Relaxed structures: Pm-3m ScRh3(111) on P63/m Ca5P3O12F(0001)

3 cells of ScRh3(111) on 1 of Ca5P3O12F(0001), with [11-2] along [11-20]; the film is strained by −2.2% and −2.2% in the plane and +1.5% along its normal. The learned potential PET-MAD placed the film on the substrate, for up to three pairs of terminations. DFT then relaxed up to 6 Å on each side of the interface, with the rest of the substrate held and the rest of the film rigid, and the same atoms of each slab alone.

The interface (30 Ca, 6 F, 72 O, 18 P, 54 Rh and 18 Sc atoms), relaxed in r2SCAN+rVV10:
198
Lattice="9.3198 0 0 -4.6599 8.0712 0 0 0 48" pbc="T T F"
Ca -0.002 5.385 7.239
O 0.599 2.979 7.383
O -2.385 6.06 7.383
O 1.78 7.106 7.389
F 9.316 0.003 8.499
O 5.794 1.25 8.539
O 2.843 2.431 8.531
O 5.342 4.39 8.535
P 1.505 3.161 8.624
P -2.68 5.188 8.626
P 1.169 7.797 8.63
Ca 2.273 0.076 8.728
Ca 8.113 1.938 8.728
Ca 3.584 6.063 8.729
O -1.429 4.275 8.796
O 1.674 4.7 8.788
O -0.251 7.175 8.79
O 0.726 2.654 9.862
O -2.732 6.121 9.861
O 1.994 7.368 9.867
Ca 4.656 2.688 10.111
Ca 0.002 5.382 10.451
O 2.745 0.689 10.854
O 7.361 2.03 10.857
O 3.88 5.354 10.856
O 4.924 0.996 12.028
O 3.061 3.311 12.027
O 5.997 3.764 12.023
P 3.574 0.254 12.072
Ca 1.086 2.004 12.077
P 7.316 2.968 12.072
O -0.786 3.91 12.088
P 3.091 4.85 12.073
O 1.667 5.435 12.09
Ca -3.469 6.124 12.079
O -0.881 6.799 12.087
Ca 2.382 8.01 12.08
F -4.657 8.069 12.101
O 2.783 0.693 13.315
O 7.328 2.063 13.315
O 3.869 5.314 13.315
Ca 4.66 2.69 13.797
Ca 0 5.381 13.788
O 0.791 2.757 14.27
O -2.668 6.008 14.27
O 1.877 7.378 14.27
F 0 0 15.507
Ca 2.283 0.06 15.507
O 5.542 1.277 15.507
Ca 8.126 1.947 15.507
O 2.995 2.633 15.507
P 1.577 3.216 15.507
O 5.443 4.161 15.507
O -1.344 4.298 15.507
O 1.61 4.758 15.507
P -2.663 5.098 15.507
Ca 3.571 6.064 15.507
O -0.266 7.086 15.507
P 1.086 7.828 15.507
O 0.791 2.757 16.745
O -2.668 6.008 16.745
O 1.877 7.378 16.745
Ca 4.66 2.69 17.218
Ca 0 5.381 17.227
O 2.783 0.693 17.7
O 7.328 2.063 17.7
O 3.869 5.314 17.7
F 0 0 18.937
P 3.574 0.243 18.937
O 4.926 0.985 18.937
Ca 1.089 2.007 18.937
P 7.323 2.974 18.937
O 3.05 3.313 18.937
O 6.004 3.774 18.937
O -0.783 3.91 18.937
P 3.083 4.855 18.937
O 1.665 5.438 18.937
Ca -3.466 6.124 18.937
O -0.882 6.794 18.937
Ca 2.377 8.011 18.937
O 2.783 0.693 20.174
O 7.328 2.063 20.174
O 3.869 5.314 20.174
Ca 0 5.381 20.647
Ca 4.66 2.69 20.657
O 0.791 2.757 21.13
O -2.668 6.008 21.13
O 1.877 7.378 21.13
F 0 0 22.308
Ca 2.273 0.055 22.355
O 5.543 1.282 22.356
Ca 8.135 1.94 22.356
O 2.999 2.629 22.355
P 1.572 3.206 22.376
O 5.438 4.159 22.355
O -1.349 4.307 22.416
O 1.605 4.749 22.416
P -2.67 5.107 22.376
Ca 3.572 6.074 22.356
O -0.255 7.085 22.416
P 1.098 7.829 22.377
O 0.789 2.694 23.595
O -2.724 6.041 23.595
O 1.933 7.407 23.595
Ca 4.661 2.69 24.001
Ca 0.001 5.377 24.202
O 2.699 0.741 24.565
O 7.327 1.966 24.566
O 3.954 5.36 24.567
P 3.541 0.203 25.729
O 4.92 0.904 25.67
P 7.371 2.962 25.732
O 2.984 3.354 25.67
O 6.077 3.808 25.672
P 3.068 4.899 25.731
Ca 1.07 2.022 25.799
O -0.667 3.766 25.757
O 1.731 5.606 25.756
Ca -3.441 6.132 25.799
O -1.061 6.763 25.753
Ca 2.371 7.984 25.799
F 4.659 8.07 25.807
O 2.853 0.715 27.039
O 7.268 2.108 27.041
O 3.856 5.235 27.042
Ca 4.661 2.689 27.253
Sc 3.056 0.053 29.046
Sc 3.176 5.37 29.049
Sc 7.723 2.599 29.055
Rh 0.766 4.035 29.496
Rh -1.547 5.387 29.495
Rh 0.786 6.733 29.505
Rh 5.437 1.254 29.621
Rh 0.758 1.396 29.559
Rh 3.024 2.727 29.617
Rh 5.519 4.094 29.622
Rh -3.834 6.727 29.55
Rh 3.085 8.023 29.556
Rh 1.587 5.372 31.648
Rh 1.58 0.005 31.689
Rh 3.864 1.321 31.716
Rh 8.519 1.364 31.688
Rh 6.239 2.684 31.715
Rh -0.8 4.008 31.654
Rh 3.872 4.056 31.714
Rh 3.874 6.692 31.689
Rh -0.79 6.755 31.652
Sc 1.53 2.7 31.815
Sc -3.087 5.397 31.813
Sc 1.557 8.047 31.817
Sc 0.001 5.383 33.928
Sc 0.002 0.001 33.958
Rh 4.66 0.002 33.988
Rh 2.331 1.351 33.988
Rh 6.997 1.351 33.989
Rh -0.003 2.698 33.986
Sc 4.662 2.691 33.976
Rh -2.323 4.041 33.987
Rh 2.333 4.048 33.986
Rh 4.664 5.386 33.988
Rh -2.32 6.738 33.983
Rh 2.336 6.725 33.988
Sc 3.109 0.003 36.261
Rh 7.769 0.003 36.26
Rh 0.778 1.349 36.262
Rh 5.439 1.347 36.261
Sc -1.551 2.694 36.261
Rh 3.109 2.693 36.26
Rh 0.779 4.038 36.261
Rh 5.438 4.039 36.262
Rh -1.551 5.384 36.26
Sc 3.109 5.384 36.261
Rh -3.881 6.728 36.261
Rh 0.778 6.729 36.262
Rh 1.546 0.003 38.526
Sc 6.215 0.005 38.491
Rh -0.77 1.338 38.528
Rh 3.889 1.355 38.526
Sc 1.555 2.695 38.491
Rh 6.206 2.693 38.526
Rh -0.771 4.046 38.526
Rh 3.89 4.029 38.528
Sc -3.105 5.386 38.491
Rh 1.546 5.384 38.526
Rh -0.77 6.719 38.528
Rh 3.889 6.736 38.526
Rh 4.672 0.002 40.724
Rh 6.988 1.341 40.725
Rh 2.329 1.356 40.722
Rh 0.012 2.693 40.724
Rh -2.331 4.047 40.722
Rh 2.328 4.032 40.725
Rh 4.672 5.383 40.724
Rh -2.332 6.722 40.725
Rh 2.329 6.737 40.722
Sc 0.004 0.003 40.83
Sc 4.664 2.694 40.83
Sc 0.004 5.384 40.83

The strained slab of Pm-3m ScRh3(111) alone (54 Rh and 18 Sc atoms), relaxed in r2SCAN+rVV10:
72
Lattice="9.3198 0 0 -4.6599 8.0712 0 0 0 25.6" pbc="T T F"
Sc 7.762 2.678 7.089
Sc 3.102 5.368 7.089
Sc -1.558 8.059 7.089
Rh 5.44 1.336 7.195
Rh 0.789 1.362 7.197
Rh 3.1 2.686 7.195
Rh 0.78 4.026 7.195
Rh 5.449 4.053 7.197
Rh -1.56 5.377 7.195
Rh 0.789 6.743 7.197
Rh 5.44 6.717 7.195
Rh 3.1 8.067 7.195
Rh 3.873 1.324 9.386
Rh 8.531 1.345 9.387
Sc 1.55 2.683 9.428
Rh 6.223 2.678 9.387
Rh -0.787 4.015 9.386
Rh 3.871 4.036 9.387
Rh 1.563 5.369 9.387
Sc 6.21 5.373 9.428
Rh -0.789 6.726 9.387
Rh 3.873 6.705 9.386
Rh -3.097 8.059 9.387
Sc 1.55 8.063 9.428
Rh 2.328 1.345 11.648
Rh 0.003 2.688 11.648
Rh 6.988 4.035 11.648
Rh 4.662 5.378 11.648
Rh 2.328 6.726 11.648
Rh 0.003 8.069 11.648
Rh 6.99 1.344 11.651
Sc 4.658 2.686 11.666
Rh 2.33 4.034 11.651
Sc -0.002 5.376 11.666
Rh -2.33 6.724 11.651
Sc 4.658 8.066 11.666
Rh 0.774 1.342 13.937
Rh 5.435 1.34 13.936
Rh 3.105 2.686 13.935
Sc 7.765 2.687 13.936
Rh 0.775 4.031 13.936
Rh 5.434 4.032 13.937
Rh -1.555 5.377 13.935
Sc 3.105 5.377 13.936
Rh 0.774 6.722 13.937
Rh 5.435 6.721 13.936
Sc -1.555 8.067 13.936
Rh 3.105 8.067 13.935
Rh 3.885 1.348 16.202
Rh 8.546 1.331 16.203
Sc 1.551 2.688 16.166
Rh 6.202 2.686 16.201
Rh -0.775 4.039 16.202
Rh 3.886 4.021 16.203
Rh 1.542 5.377 16.201
Sc 6.21 5.379 16.166
Rh -0.774 6.712 16.203
Rh 3.885 6.729 16.202
Rh -3.118 8.067 16.201
Sc 1.551 8.069 16.166
Rh 2.325 1.349 18.397
Rh 6.984 1.334 18.4
Rh 0.008 2.686 18.4
Rh 2.324 4.024 18.4
Rh 6.985 4.04 18.397
Rh 4.668 5.376 18.4
Rh -2.336 6.715 18.4
Rh 2.325 6.73 18.397
Rh 0.008 8.066 18.4
Sc 4.66 2.687 18.505
Sc 0 5.377 18.505
Sc 4.66 8.067 18.505
